Relaxed structures: P21/m MoTe2(001) on Fm-3m Cu(100)

3 cells of MoTe2(001) on 10 of Cu(100), with [110] along [010]; the film is strained by +0.0% and −4.1% in the plane and +3.4% along its normal. The learned potential PET-MAD placed the film on the substrate, for up to three pairs of terminations. DFT then relaxed up to 6 Å on each side of the interface, with the rest of the substrate held and the rest of the film rigid, and the same atoms of each slab alone.

The interface (70 Cu, 12 Mo and 24 Te atoms), relaxed in r2SCAN+rVV10:
106
Lattice="-5.0479 5.0479 0 -7.5718 -5.0479 0 0 0 38.4" pbc="T T F"
Cu -7.572 -2.525 7.176
Cu -5.048 -2.525 7.176
Cu -10.096 -0.001 7.176
Cu -7.572 -0.001 7.176
Cu -5.048 -0.001 7.176
Cu -2.524 -0.001 7.176
Cu -7.572 2.523 7.176
Cu -5.048 2.523 7.176
Cu -2.524 2.523 7.176
Cu -5.048 5.047 7.176
Cu -6.311 -3.787 8.894
Cu -8.834 -1.263 8.894
Cu -6.31 -1.263 8.894
Cu -3.787 -1.263 8.894
Cu -8.834 1.261 8.894
Cu -6.311 1.261 8.894
Cu -3.787 1.261 8.894
Cu -1.263 1.261 8.894
Cu -6.31 3.785 8.894
Cu -3.787 3.785 8.894
Cu -7.571 -5.047 10.671
Cu -10.095 -2.523 10.671
Cu -7.571 -2.523 10.671
Cu -5.047 -2.523 10.671
Cu -10.095 0.001 10.671
Cu -7.571 0.001 10.671
Cu -5.047 0.001 10.671
Cu -2.523 0.001 10.671
Cu -7.571 2.525 10.671
Cu -5.047 2.525 10.671
Cu -6.31 -3.786 12.425
Cu -8.834 -1.262 12.425
Cu -6.31 -1.262 12.425
Cu -3.786 -1.262 12.425
Cu -8.834 1.262 12.425
Cu -6.31 1.262 12.425
Cu -3.786 1.262 12.425
Cu -1.262 1.262 12.425
Cu -6.31 3.786 12.425
Cu -3.786 3.786 12.425
Cu -10.103 -2.514 14.198
Cu -7.575 -2.523 14.176
Cu -5.043 -2.537 14.206
Cu -10.097 0.011 14.201
Cu -7.561 -0.004 14.177
Cu -5.045 -0.008 14.198
Cu -2.521 -0.004 14.194
Cu -0.018 0.006 14.172
Cu -7.557 2.519 14.175
Cu -5.06 2.531 14.195
Cu -3.792 1.266 15.935
Cu -6.357 -3.783 15.974
Cu -8.822 -1.259 15.955
Cu -6.317 -1.268 15.958
Cu -3.746 -1.304 15.96
Cu -11.399 -1.217 15.953
Cu -8.779 1.245 15.971
Cu -6.32 1.269 15.988
Cu -1.259 1.26 15.971
Cu -6.316 3.79 16.001
Cu -10.072 -2.534 17.622
Cu -5.077 0.009 17.627
Cu -5.018 -2.53 17.65
Cu -10.105 -0.007 17.656
Cu -2.563 -0.014 17.734
Cu -5.026 2.56 17.727
Cu -7.553 -2.489 17.774
Cu -7.577 -0.055 17.805
Cu -0.093 0.048 17.817
Cu -7.494 2.481 17.844
Te -10.069 1.288 19.947
Te -3.369 2.973 19.945
Te -4.193 -0.354 19.965
Te -7.5 -1.269 20.449
Te -0.762 0.413 20.471
Te -6.697 2.131 20.473
Mo -5.211 -1.914 21.906
Mo -11.103 -0.253 21.903
Mo -4.378 1.472 21.924
Mo -9.364 -2.562 22.061
Mo -2.636 -0.845 22.079
Mo -8.522 0.817 22.065
Te -7.06 -3.223 23.495
Te -6.226 0.147 23.508
Te -5.387 3.526 23.52
Te -3.648 -2.399 24.045
Te -9.533 -0.726 24.04
Te -2.808 0.978 24.057
Te -6.154 -1.668 27.15
Te -12.043 0.014 27.15
Te -5.313 1.697 27.15
Te -9.532 -2.501 27.695
Te -2.801 -0.818 27.695
Te -8.691 0.864 27.695
Mo -5.949 -3.501 29.124
Mo -5.108 -0.136 29.124
Mo -4.267 3.229 29.124
Mo -7.671 -1.181 29.32
Mo -0.941 0.501 29.32
Mo -6.83 2.184 29.32
Te -4.088 -2.176 30.764
Te -9.977 -0.493 30.764
Te -3.247 1.189 30.764
Te -7.468 -3.012 31.293
Te -6.627 0.354 31.293
Te -5.786 3.719 31.293

The strained slab of P21/m MoTe2(001) alone (12 Mo and 24 Te atoms), relaxed in r2SCAN+rVV10:
36
Lattice="-5.0479 5.0479 0 -7.5718 -5.0479 0 0 0 25.6" pbc="T T F"
Te -4.054 -0.432 7.116
Te -9.943 1.25 7.116
Te -3.213 2.933 7.116
Te -7.384 -1.284 7.681
Te -0.653 0.399 7.681
Te -6.543 2.081 7.681
Mo -5.073 -1.982 9.083
Mo -10.962 -0.299 9.083
Mo -4.232 1.383 9.083
Mo -9.248 -2.559 9.289
Mo -2.518 -0.877 9.289
Mo -8.407 0.806 9.289
Te -6.937 -3.257 10.682
Te -6.096 0.109 10.683
Te -5.254 3.474 10.682
Te -9.421 -0.743 11.258
Te -2.69 0.94 11.258
Te -8.58 2.622 11.258
Te -5.96 -1.718 14.32
Te -11.849 -0.036 14.32
Te -5.118 1.647 14.32
Te -9.337 -2.551 14.866
Te -2.607 -0.868 14.866
Te -8.496 0.814 14.866
Mo -5.755 -3.551 16.294
Mo -4.913 -0.186 16.294
Mo -4.072 3.179 16.294
Mo -7.476 -1.232 16.49
Mo -0.746 0.451 16.49
Mo -6.635 2.134 16.49
Te -3.894 -2.226 17.934
Te -9.783 -0.543 17.934
Te -3.052 1.139 17.934
Te -7.274 -3.062 18.464
Te -6.432 0.303 18.464
Te -5.591 3.669 18.464

The interface (70 Cu, 12 Mo and 24 Te atoms), relaxed in r2SCAN+rVV10:
106
Lattice="-5.0479 5.0479 0 -7.5718 -5.0479 0 0 0 38.4" pbc="T T F"
Cu -7.572 -2.525 7.176
Cu -5.048 -2.525 7.176
Cu -10.096 -0.001 7.176
Cu -7.572 -0.001 7.176
Cu -5.048 -0.001 7.176
Cu -2.524 -0.001 7.176
Cu -7.572 2.523 7.176
Cu -5.048 2.523 7.176
Cu -2.524 2.523 7.176
Cu -5.048 5.047 7.176
Cu -6.311 -3.787 8.894
Cu -8.834 -1.263 8.894
Cu -6.31 -1.263 8.894
Cu -3.787 -1.263 8.894
Cu -8.834 1.261 8.894
Cu -6.311 1.261 8.894
Cu -3.787 1.261 8.894
Cu -1.263 1.261 8.894
Cu -6.31 3.785 8.894
Cu -3.787 3.785 8.894
Cu -7.571 -5.047 10.672
Cu -10.095 -2.523 10.672
Cu -7.571 -2.523 10.672
Cu -5.047 -2.523 10.672
Cu -10.095 0.001 10.672
Cu -7.571 0.001 10.672
Cu -5.047 0.001 10.672
Cu -2.523 0.001 10.672
Cu -7.571 2.525 10.672
Cu -5.047 2.525 10.672
Cu -6.31 -3.786 12.426
Cu -8.834 -1.262 12.426
Cu -6.31 -1.262 12.426
Cu -3.786 -1.262 12.426
Cu -8.834 1.262 12.426
Cu -6.31 1.262 12.426
Cu -3.786 1.262 12.426
Cu -1.262 1.262 12.426
Cu -6.31 3.786 12.426
Cu -3.786 3.786 12.426
Cu -7.565 -2.533 14.199
Cu -5.036 -2.531 14.195
Cu -10.078 -0.006 14.172
Cu -7.575 0.004 14.196
Cu -5.051 0.008 14.199
Cu -2.536 0.004 14.178
Cu -7.587 2.529 14.176
Cu -5.053 2.537 14.206
Cu -2.522 2.523 14.177
Cu -5.047 5.037 14.202
Cu -6.303 -1.267 15.935
Cu -6.268 -3.831 15.955
Cu -11.311 -1.265 15.975
Cu -8.838 -1.259 15.971
Cu -3.777 -1.269 15.99
Cu -8.828 1.258 16.002
Cu -6.348 1.304 15.96
Cu -3.78 1.268 15.96
Cu -1.276 1.259 15.955
Cu -6.366 3.802 15.971
Cu -7.597 -2.514 17.62
Cu -5.019 -0.009 17.631
Cu -7.563 -5.041 17.656
Cu -5.071 -2.561 17.73
Cu -7.532 0.014 17.73
Cu -5.079 2.531 17.652
Cu -10.004 -0.05 17.819
Cu -2.519 0.055 17.806
Cu -2.544 2.489 17.776
Cu -7.651 2.566 17.844
Te -6.752 -2.968 19.946
Te -5.098 3.762 19.948
Te -5.928 0.356 19.963
Te -3.421 -2.131 20.474
Te -9.357 -0.412 20.474
Te -2.615 1.27 20.452
Mo -5.739 -1.469 21.924
Mo -11.635 0.259 21.902
Mo -4.906 1.914 21.904
Mo -8.325 -2.482 22.066
Mo -1.595 -0.821 22.07
Mo -7.482 0.843 22.085
Te -10.634 -1.821 23.492
Te -3.893 -0.146 23.506
Te -9.781 1.525 23.519
Te -8.148 -4.324 24.044
Te -6.456 2.394 24.05
Te -7.299 -0.981 24.064
Te -4.044 -1.878 27.173
Te -9.933 -0.195 27.173
Te -3.202 1.487 27.173
Te -7.39 -2.734 27.726
Te -6.549 0.631 27.726
Te -5.707 3.996 27.726
Mo -4.243 -0.048 29.15
Mo -10.132 1.634 29.15
Mo -3.401 3.317 29.15
Mo -8.412 -0.683 29.348
Mo -1.682 0.999 29.348
Mo -7.571 2.682 29.348
Te -6.107 -1.368 30.788
Te -11.996 0.314 30.788
Te -5.266 1.997 30.788
Te -9.455 -2.216 31.322
Te -2.725 -0.534 31.322
Te -8.614 1.149 31.322

The strained slab of P21/m MoTe2(001) alone (12 Mo and 24 Te atoms), relaxed in r2SCAN+rVV10:
36
Lattice="-5.0479 5.0479 0 -7.5718 -5.0479 0 0 0 25.6" pbc="T T F"
Te -6.659 -2.992 7.112
Te -5.818 0.373 7.112
Te -4.976 3.738 7.112
Te -3.328 -2.145 7.671
Te -9.217 -0.462 7.671
Te -2.486 1.22 7.671
Mo -5.641 -1.445 9.078
Mo -11.53 0.238 9.078
Mo -4.799 1.92 9.078
Mo -8.204 -2.57 9.285
Mo -1.474 -0.887 9.285
Mo -7.363 0.796 9.285
Te -10.519 -1.868 10.678
Te -3.789 -0.186 10.678
Te -9.678 1.497 10.678
Te -8.019 -4.392 11.253
Te -7.178 -1.026 11.252
Te -6.337 2.339 11.252
Te -3.714 -1.961 14.312
Te -9.603 -0.278 14.312
Te -2.873 1.404 14.312
Te -7.06 -2.817 14.864
Te -6.219 0.548 14.864
Te -5.378 3.913 14.864
Mo -10.644 -1.814 16.288
Mo -3.913 -0.131 16.288
Mo -9.802 1.551 16.288
Mo -8.083 -0.766 16.486
Mo -1.352 0.916 16.486
Mo -7.241 2.599 16.486
Te -5.777 -1.451 17.927
Te -11.666 0.231 17.927
Te -4.936 1.914 17.927
Te -9.126 -2.299 18.46
Te -2.395 -0.617 18.46
Te -8.284 1.066 18.46
